Relaxed structures from a DFT study of Al on Ti's site next to N on O's site in TiO2 (I41/amd)

They can include metastable forms and reference structures, such as a clean host or a free molecule. Learned potentials proposed many of the starting structures, and made any amorphous part.

A periodic cell (AlNO107Ti53, charge -2), relaxed in DD-r2SCAN (16.6% exact exchange):
162
Lattice="-3.7584 7.5168 9.5413 -7.5168 3.7584 -9.5413 -13.1544 -1.8792 4.7706" pbc="T T T"
Ti -9.396 3.731 -7.159
O -11.276 3.755 -6.74
O -7.519 3.758 -6.747
O -9.396 3.749 -5.179
O -13.152 3.761 -5.178
Ti -15.038 3.765 -4.769
Ti -11.275 3.764 -4.761
Ti -7.519 3.754 -4.766
O -18.795 1.883 -4.365
O -15.034 1.882 -4.36
O -11.281 1.882 -4.353
O -7.513 1.876 -4.366
O -3.762 1.873 -4.363
O -11.264 5.636 -4.353
O -7.514 5.635 -4.362
O -18.791 3.758 -2.801
O -15.045 3.76 -2.797
O -11.272 3.76 -2.792
O -7.525 3.754 -2.8
O -11.283 7.518 -2.787
Ti -18.793 1.893 -2.395
Ti -15.029 1.882 -2.379
Ti -11.28 1.881 -2.371
Ti -7.522 1.857 -2.392
Ti -3.761 1.873 -2.388
Ti -11.27 5.649 -2.369
Ti -7.499 5.634 -2.384
Ti -15.027 5.65 -2.379
O -16.915 1.877 -1.978
O -13.159 1.905 -1.963
O -9.399 1.875 -1.977
O -5.641 1.88 -1.976
O -16.914 5.639 -1.978
O -13.156 5.616 -1.962
O -9.398 5.642 -1.973
O -18.794 1.879 -0.413
O -15.04 1.867 -0.412
O -11.28 1.886 -0.403
O -7.516 1.868 -0.415
O -3.766 1.871 -0.411
O -18.793 5.634 -0.408
O -15.039 5.648 -0.412
O -11.279 5.634 -0.401
O -7.514 5.644 -0.412
O -11.281 9.399 -0.406
Ti -16.919 1.88 0
Ti -13.16 1.921 0.034
Ti -9.392 1.898 0.009
Ti -5.64 1.886 0.002
Ti -1.884 1.876 0.008
Ti -20.671 5.635 -0.006
Ti -16.925 5.635 -0.009
Ti -13.161 5.597 0.028
Ti -9.388 5.628 0.004
Ti -13.16 9.378 0.022
Ti -9.402 9.397 0.003
O -13.148 0.018 0.425
O -9.406 -0.006 0.403
O -5.636 -0.001 0.411
O -1.885 -0.007 0.411
O -16.905 3.757 0.397
O -9.398 3.759 0.38
O -5.639 3.761 0.406
O -16.918 7.52 0.408
O -13.15 7.498 0.424
O -9.402 7.526 0.4
O -13.19 3.758 0.461
O -16.925 1.871 1.966
O -13.201 1.891 2.007
O -9.357 1.86 1.958
O -5.628 1.877 1.971
O -1.881 1.872 1.975
O -20.676 5.639 1.974
O -16.926 5.644 1.967
O -13.201 5.627 2.007
O -5.618 5.645 1.97
O -9.357 5.661 1.958
O -16.917 9.397 1.972
O -13.158 9.392 1.973
O -9.398 9.4 1.97
Ti -9.401 0.01 2.38
Ti -5.636 -0.001 2.386
Ti -13.163 0.075 2.387
Ti -16.848 3.758 2.383
Al -13.194 3.759 2.391
Ti -9.529 3.762 2.399
Ti -5.66 3.766 2.393
Ti -13.16 7.438 2.385
Ti -20.677 7.518 2.379
Ti -16.915 7.514 2.381
Ti -9.397 7.509 2.377
O -15.046 -0.011 2.802
O -11.276 0.014 2.796
O -7.513 -0.01 2.799
O -18.802 3.756 2.791
O -15.041 3.759 2.751
N -11.295 3.76 2.752
O -7.465 3.763 2.814
O -3.745 3.76 2.806
O -22.554 7.522 2.796
O -18.797 7.522 2.795
O -15.046 7.529 2.803
O -11.275 7.506 2.795
O -7.509 7.53 2.797
O -16.914 3.761 4.337
O -13.219 3.759 4.334
O -13.162 0.01 4.367
O -9.396 0.008 4.359
O -9.38 3.757 4.372
O -5.611 3.758 4.378
O -20.674 7.52 4.359
O -16.921 7.523 4.359
O -13.161 7.507 4.367
O -9.394 7.506 4.356
Ti -11.303 3.758 4.613
Ti -18.777 3.76 4.747
Ti -7.523 3.756 4.733
Ti -11.281 0.018 4.774
Ti -15.001 3.759 4.758
Ti -3.757 3.762 4.778
Ti -18.798 7.522 4.77
Ti -15.039 7.523 4.775
Ti -11.279 7.499 4.77
Ti -7.517 7.512 4.768
O -15.062 1.871 5.186
O -11.286 1.882 5.183
O -7.503 1.88 5.181
O -18.791 5.641 5.178
O -15.06 5.648 5.188
O -11.284 5.636 5.182
O -7.503 5.635 5.181
O -3.749 5.643 5.187
O -15.024 3.76 6.743
O -18.784 7.521 6.742
O -11.274 7.517 6.738
O -7.524 7.513 6.743
O -11.293 3.76 6.805
O -7.511 3.757 6.753
O -15.046 7.524 6.752
Ti -11.28 1.921 7.137
Ti -11.279 5.59 7.136
Ti -15.046 1.872 7.154
Ti -18.784 5.632 7.155
Ti -15.042 5.631 7.153
Ti -7.512 5.623 7.155
Ti -3.766 5.662 7.156
O -13.157 1.867 7.567
O -16.913 5.647 7.572
O -9.396 5.64 7.566
O -5.641 5.638 7.57
O -13.162 5.653 7.567
O -15.026 1.879 9.137
O -18.787 5.64 9.134
O -15.038 5.635 9.135
O -11.277 5.64 9.134
O -7.517 5.627 9.133
Ti -13.154 5.647 9.537
Ti -9.406 5.64 9.534
Ti -16.91 5.655 9.567
O -13.153 3.758 9.95
O -16.92 5.641 11.518
O -13.159 5.637 11.514

A periodic cell (AlNO107Ti53, charge +4), relaxed in r2SCAN:
162
Lattice="-3.7774 7.5549 9.5809 -7.5549 3.7774 -9.5809 -13.221 -1.8887 4.7904" pbc="T T T"
Ti -9.422 3.884 -7.132
O -11.333 3.748 -6.752
O -7.56 3.823 -6.75
O -13.201 3.9 -5.15
O -9.465 3.881 -5.16
Ti -11.336 3.614 -4.809
Ti -15.111 3.747 -4.806
Ti -7.546 3.797 -4.763
O -18.921 1.895 -4.373
O -15.073 1.902 -4.396
O -11.349 1.855 -4.427
O -7.573 1.899 -4.377
O -3.744 1.883 -4.389
O -7.516 5.68 -4.373
O -11.354 6.026 -4.039
O -15.184 3.726 -2.79
O -11.236 3.688 -2.823
O -18.816 3.791 -2.792
O -7.598 3.789 -2.788
N -13.261 7.944 -2.453
Ti -15.102 1.793 -2.382
Ti -18.888 1.895 -2.389
Ti -7.561 1.895 -2.399
Ti -3.777 2.002 -2.378
Ti -15.073 5.454 -2.35
Ti -7.58 5.681 -2.395
Ti -11.321 1.761 -2.341
Ti -11.322 5.396 -2.312
O -17.002 1.85 -1.988
O -9.439 1.837 -1.981
O -13.217 1.916 -1.999
O -5.667 1.908 -1.988
O -9.463 5.748 -1.967
O -16.933 5.804 -1.995
O -13.199 5.423 -1.924
O -11.437 9.481 -0.542
O -11.335 1.841 -0.418
O -18.886 1.888 -0.395
O -15.105 1.881 -0.419
O -7.555 1.892 -0.397
O -3.779 1.913 -0.41
O -18.845 5.69 -0.42
O -15.087 5.667 -0.381
O -11.332 5.715 -0.368
O -7.564 5.673 -0.407
Ti -17.009 1.929 -0.027
Ti -13.232 1.919 -0.012
Ti -9.422 1.887 0.009
Ti -5.672 1.896 -0.017
Ti -20.73 5.671 0.005
Ti -16.973 5.703 0.006
Ti -9.429 5.705 0.025
Ti -13.208 5.662 0.05
Ti -13.185 9.478 0.226
O -13.243 -0.018 0.375
O -9.448 -0.002 0.428
O -5.631 0.01 0.421
O -16.981 3.798 0.386
O -13.206 3.765 0.424
O -9.49 3.785 0.388
O -5.659 3.784 0.386
O -16.931 7.59 0.419
O -13.229 7.559 0.44
O -9.464 7.582 0.432
O -1.877 0.042 0.455
O -17.021 1.92 1.966
O -13.219 1.88 1.969
O -9.447 1.893 1.983
O -5.642 1.904 1.988
O -1.907 1.923 2.01
O -20.762 5.674 1.986
O -17.014 5.688 1.981
O -13.224 5.652 2.019
O -9.424 5.681 1.995
O -5.698 5.671 1.967
O -17.014 9.462 2.004
O -9.489 9.454 2.002
O -13.184 9.462 2.054
Ti -9.537 3.784 2.349
Ti -5.622 3.791 2.348
Ti -13.218 0.039 2.449
Ti -9.458 0.012 2.404
Ti -5.654 0.049 2.404
Ti -13.252 3.75 2.41
Ti -17.023 3.822 2.385
Ti -20.788 7.547 2.4
Ti -13.211 7.499 2.436
Ti -17.002 7.572 2.416
Ti -9.461 7.568 2.415
O -7.568 3.76 2.742
O -11.323 0.005 2.819
O -7.538 0.018 2.837
O -15.116 0.059 2.82
O -18.899 3.789 2.794
O -15.125 3.774 2.794
O -11.357 3.782 2.785
O -3.75 3.843 2.755
O -22.65 7.526 2.834
O -15.108 7.547 2.808
O -11.326 7.545 2.824
O -18.892 7.56 2.821
O -7.545 7.594 2.835
O -9.47 3.782 4.347
O -5.664 3.86 4.319
O -13.216 0.022 4.389
O -9.426 0.038 4.403
O -17.007 3.786 4.367
O -13.23 3.764 4.373
O -16.999 7.535 4.382
O -13.222 7.535 4.397
O -9.433 7.531 4.411
O -20.791 7.569 4.416
Ti -7.575 3.783 4.574
Ti -3.739 3.869 4.645
Ti -15.125 0.021 4.786
Ti -11.32 0.014 4.814
Ti -18.897 3.783 4.757
Ti -15.126 3.757 4.767
Ti -11.347 3.785 4.794
Ti -18.888 7.536 4.772
Ti -15.112 7.466 4.765
Ti -22.651 7.563 4.807
Ti -11.322 7.563 4.813
Ti -7.542 7.607 4.765
O -15.098 1.898 5.195
O -11.32 1.9 5.201
O -15.122 5.643 5.206
O -18.89 5.667 5.203
O -11.364 5.671 5.212
O -7.544 2.029 5.341
O -7.633 5.553 5.328
O -3.658 5.475 5.507
O -15.075 3.784 6.777
O -11.355 3.794 6.773
O -18.863 7.535 6.781
O -15.136 7.52 6.772
O -11.309 7.555 6.787
O -7.527 7.618 6.808
Ti -14.993 1.914 7.181
Ti -11.266 1.908 7.177
O -6.926 3.858 7.16
O -5.577 5.422 7.203
Ti -18.88 5.621 7.185
Ti -15.145 5.618 7.221
Ti -11.434 5.669 7.176
Ti -7.779 5.901 7.213
Al -3.577 5.956 7.259
O -13.162 1.886 7.573
O -17.01 5.631 7.63
O -9.495 5.623 7.604
O -13.245 5.693 7.631
O -15.052 1.883 9.125
O -7.428 5.74 9.084
O -18.882 5.518 9.21
O -15.132 5.611 9.208
O -11.326 5.675 9.205
Ti -17.014 5.732 9.633
Ti -13.24 5.669 9.632
Ti -9.497 5.674 9.642
O -13.202 3.781 10.008
O -17.059 5.731 11.59
O -13.227 5.673 11.592

A periodic cell (AlNO107Ti53, charge +1, net moment 1 μB), relaxed in r2SCAN:
162
Lattice="-3.7774 7.5549 9.5809 -7.5549 3.7774 -9.5809 -13.221 -1.8887 4.7904" pbc="T T T"
Ti -9.425 3.793 -7.162
O -7.558 3.783 -6.754
O -11.337 3.813 -6.733
O -13.219 3.798 -5.18
O -9.454 3.81 -5.166
Ti -11.342 3.696 -4.806
Ti -15.112 3.792 -4.773
Ti -7.553 3.792 -4.766
O -15.122 1.899 -4.372
O -11.338 1.873 -4.371
O -7.55 1.899 -4.373
O -3.764 1.893 -4.385
O -7.531 5.679 -4.372
O -18.843 1.907 -4.339
O -11.34 5.665 -4.209
O -18.895 3.797 -2.79
O -15.056 3.794 -2.79
O -7.613 3.794 -2.784
O -11.335 3.673 -2.723
Ti -18.877 1.911 -2.369
Ti -15.11 1.887 -2.396
Ti -7.56 1.892 -2.397
Ti -3.782 1.892 -2.408
Ti -15.092 5.688 -2.394
Ti -7.58 5.695 -2.399
Ti -11.326 1.736 -2.344
Ti -11.333 5.384 -2.31
O -9.446 1.844 -1.98
O -16.995 1.92 -1.975
O -13.224 1.858 -1.978
O -5.671 1.895 -2.003
O -16.976 5.68 -1.983
O -13.175 5.778 -1.98
O -9.496 5.774 -1.989
O -18.886 1.901 -0.384
O -15.11 1.91 -0.401
O -11.33 1.87 -0.398
O -7.555 1.872 -0.412
O -3.78 1.899 -0.418
O -11.333 5.617 -0.36
O -18.883 5.677 -0.41
O -15.092 5.678 -0.407
O -7.577 5.681 -0.419
O -11.334 9.527 -0.292
Ti -16.997 1.896 0.011
Ti -9.431 1.888 0.012
Ti -5.67 1.876 -0.017
Ti -1.9 1.876 -0.02
Ti -13.238 1.966 -0.005
Ti -20.771 5.683 -0.012
Ti -16.994 5.675 0.004
Ti -13.228 5.716 0.033
Ti -9.443 5.693 0.035
Ti -13.248 9.455 0.06
Ti -9.426 9.455 0.07
O -13.221 0.045 0.379
O -9.44 -0.007 0.413
O -5.65 -0.011 0.403
O -1.948 0.007 0.443
O -16.994 3.79 0.41
O -13.222 3.801 0.408
O -9.431 3.779 0.403
O -5.702 3.778 0.365
O -17.007 7.556 0.416
O -13.194 7.568 0.445
O -9.46 7.567 0.439
O -17.007 1.896 1.988
O -13.224 1.898 1.986
O -9.438 1.886 1.986
O -5.702 1.878 1.954
O -1.838 1.888 1.971
O -20.817 5.688 1.983
O -17.008 5.673 1.99
O -13.223 5.675 2.006
O -9.457 5.672 1.993
O -5.675 5.667 1.966
O -16.989 9.45 1.995
O -13.243 9.457 2.044
O -9.429 9.455 2.042
Ti -5.709 3.778 2.324
Ti -13.213 0.023 2.406
Ti -9.444 -0.011 2.394
Ti -5.687 -0.002 2.388
Ti -17.016 3.788 2.386
Ti -13.214 3.789 2.414
Ti -9.449 3.772 2.382
Ti -20.87 7.567 2.422
Ti -17.05 7.566 2.398
Ti -13.216 7.565 2.439
Ti -9.439 7.56 2.428
O -3.776 3.731 2.645
O -15.107 -0.003 2.793
O -11.328 0.008 2.805
O -7.551 -0.004 2.815
O -18.909 3.801 2.79
O -15.116 3.785 2.794
O -11.331 3.778 2.801
O -7.573 3.805 2.779
O -15.117 7.544 2.814
O -7.552 7.541 2.811
O -18.909 7.57 2.808
O -11.33 7.568 2.826
O -22.7 7.647 2.885
O -5.675 3.667 4.302
O -13.216 -0.058 4.361
O -9.441 0.007 4.386
O -17.012 3.761 4.371
O -13.218 3.787 4.375
O -9.435 3.786 4.378
O -20.782 7.536 4.4
O -9.434 7.543 4.404
O -17.012 7.56 4.386
O -13.222 7.553 4.403
Ti -3.782 3.57 4.552
Ti -11.319 0.006 4.801
Ti -18.898 3.79 4.771
Ti -15.122 3.768 4.752
Ti -11.322 3.787 4.791
Ti -7.553 3.789 4.778
Ti -15.126 7.511 4.751
Ti -7.541 7.55 4.796
Ti -18.897 7.564 4.783
Ti -11.326 7.557 4.807
O -3.777 5.575 4.898
O -15.073 1.878 5.155
O -11.337 1.892 5.195
O -7.574 1.899 5.211
O -18.886 5.671 5.19
O -15.118 5.65 5.177
O -11.329 5.67 5.198
O -7.482 5.662 5.198
N -3.778 4.855 6.023
O -15.116 3.764 6.753
O -11.296 3.786 6.767
O -7.522 3.796 6.773
O -15.111 7.505 6.772
O -18.906 7.558 6.779
O -11.329 7.555 6.783
O -7.558 7.557 6.776
Ti -15.054 1.874 7.132
Ti -11.308 1.903 7.182
Ti -15.09 5.604 7.186
Ti -18.886 5.666 7.171
Ti -11.295 5.668 7.189
Ti -7.47 5.675 7.21
Al -3.777 6.006 7.517
O -13.194 1.941 7.574
O -13.215 5.645 7.59
O -17 5.67 7.574
O -9.425 5.68 7.602
O -5.633 5.76 7.674
O -15.098 1.777 9.096
O -7.551 5.623 9.189
O -18.876 5.681 9.166
O -15.113 5.669 9.158
O -11.332 5.651 9.173
Ti -17.001 5.82 9.543
Ti -13.218 5.662 9.573
Ti -9.443 5.661 9.566
O -13.281 3.776 9.988
O -16.993 5.686 11.484
O -13.222 5.667 11.566

A periodic cell (AlNO107Ti53, charge -2), relaxed in r2SCAN:
162
Lattice="-3.7774 7.5549 9.5809 -7.5549 3.7774 -9.5809 -13.221 -1.8887 4.7904" pbc="T T T"
Ti -9.443 3.747 -7.188
O -11.333 3.774 -6.772
O -7.557 3.777 -6.778
O -13.219 3.78 -5.196
O -9.444 3.767 -5.198
Ti -15.115 3.785 -4.789
Ti -11.333 3.784 -4.78
Ti -7.557 3.774 -4.786
O -18.89 1.893 -4.387
O -15.11 1.892 -4.382
O -11.338 1.892 -4.375
O -7.551 1.885 -4.387
O -3.781 1.882 -4.384
O -11.32 5.665 -4.374
O -7.552 5.663 -4.383
O -18.887 3.777 -2.81
O -15.122 3.779 -2.806
O -11.328 3.779 -2.801
O -7.563 3.773 -2.808
O -11.341 7.556 -2.795
Ti -18.888 1.902 -2.406
Ti -15.105 1.892 -2.389
Ti -11.336 1.891 -2.38
Ti -7.559 1.865 -2.403
Ti -3.779 1.882 -2.398
Ti -15.104 5.679 -2.389
Ti -11.325 5.678 -2.378
Ti -7.534 5.662 -2.394
O -17.001 1.887 -1.99
O -13.225 1.917 -1.973
O -9.446 1.885 -1.988
O -5.669 1.89 -1.988
O -13.223 5.643 -1.973
O -17.001 5.668 -1.99
O -9.446 5.67 -1.984
O -18.889 1.887 -0.412
O -15.116 1.875 -0.41
O -11.336 1.896 -0.401
O -7.553 1.876 -0.413
O -3.784 1.88 -0.41
O -18.888 5.662 -0.406
O -15.116 5.676 -0.411
O -11.336 5.662 -0.399
O -7.551 5.673 -0.41
O -11.339 9.444 -0.404
Ti -17.006 1.89 0
Ti -13.227 1.931 0.032
Ti -9.439 1.908 0.01
Ti -5.669 1.896 0.002
Ti -1.894 1.885 0.009
Ti -13.228 5.626 0.026
Ti -20.776 5.665 -0.005
Ti -17.012 5.664 -0.009
Ti -9.436 5.657 0.004
Ti -13.227 9.426 0.024
Ti -9.451 9.445 0.004
O -13.214 0.02 0.425
O -9.454 -0.006 0.402
O -5.663 -0.001 0.409
O -1.895 -0.008 0.408
O -16.99 3.776 0.395
O -9.442 3.778 0.379
O -5.666 3.781 0.404
O -13.217 7.534 0.424
O -17.003 7.558 0.406
O -9.449 7.563 0.399
O -13.258 3.777 0.465
O -17.011 1.881 1.977
O -13.267 1.904 2.022
O -9.405 1.871 1.97
O -5.656 1.887 1.982
O -1.891 1.881 1.986
O -20.781 5.667 1.985
O -17.013 5.672 1.978
O -13.267 5.652 2.022
O -9.406 5.688 1.971
O -5.646 5.674 1.981
O -17.003 9.445 1.983
O -13.225 9.439 1.985
O -9.446 9.447 1.982
Ti -9.448 0.01 2.39
Ti -5.664 -0.001 2.395
Ti -13.229 0.079 2.397
Ti -16.929 3.776 2.392
Al -13.261 3.778 2.401
Ti -9.577 3.781 2.409
Ti -5.688 3.785 2.401
Ti -13.226 7.472 2.396
Ti -9.443 7.547 2.388
Ti -20.782 7.555 2.389
Ti -17 7.552 2.39
O -15.122 -0.011 2.81
O -11.333 0.014 2.805
O -7.551 -0.009 2.807
O -18.896 3.776 2.799
O -15.114 3.778 2.757
N -11.356 3.779 2.755
O -7.503 3.783 2.822
O -3.764 3.779 2.815
O -11.332 7.545 2.803
O -22.669 7.56 2.805
O -18.893 7.56 2.803
O -15.122 7.568 2.811
O -7.547 7.568 2.806
O -13.228 0.009 4.389
O -9.443 0.008 4.38
O -16.997 3.78 4.356
O -13.285 3.777 4.352
O -9.43 3.776 4.391
O -5.64 3.777 4.4
O -13.227 7.544 4.389
O -9.441 7.543 4.378
O -20.778 7.557 4.381
O -17.006 7.561 4.38
Ti -11.361 3.778 4.632
Ti -11.339 0.018 4.792
Ti -18.873 3.78 4.766
Ti -15.079 3.779 4.781
Ti -7.56 3.776 4.75
Ti -3.776 3.781 4.799
Ti -11.336 7.538 4.789
Ti -18.893 7.56 4.79
Ti -15.116 7.563 4.795
Ti -7.555 7.55 4.788
O -15.139 1.881 5.204
O -11.343 1.892 5.2
O -7.541 1.89 5.198
O -18.885 5.669 5.196
O -15.137 5.677 5.207
O -11.341 5.663 5.201
O -7.541 5.663 5.199
O -3.768 5.672 5.205
O -15.1 3.779 6.775
O -11.352 3.779 6.835
O -7.549 3.776 6.784
O -18.88 7.559 6.774
O -15.123 7.563 6.783
O -11.332 7.555 6.769
O -7.562 7.55 6.774
Ti -15.123 1.879 7.183
Ti -11.338 1.93 7.165
Ti -11.336 5.618 7.165
Ti -18.877 5.66 7.185
Ti -15.117 5.661 7.183
Ti -7.55 5.65 7.184
Ti -3.785 5.692 7.187
O -13.224 1.876 7.596
O -16.998 5.676 7.601
O -13.228 5.684 7.596
O -9.444 5.668 7.594
O -5.669 5.667 7.599
O -15.102 1.888 9.178
O -18.881 5.669 9.176
O -15.115 5.664 9.177
O -11.335 5.669 9.176
O -7.555 5.653 9.175
Ti -16.996 5.683 9.609
Ti -13.221 5.677 9.577
Ti -9.455 5.669 9.574
O -13.219 3.777 9.988
O -17.007 5.67 11.57
O -13.226 5.666 11.565
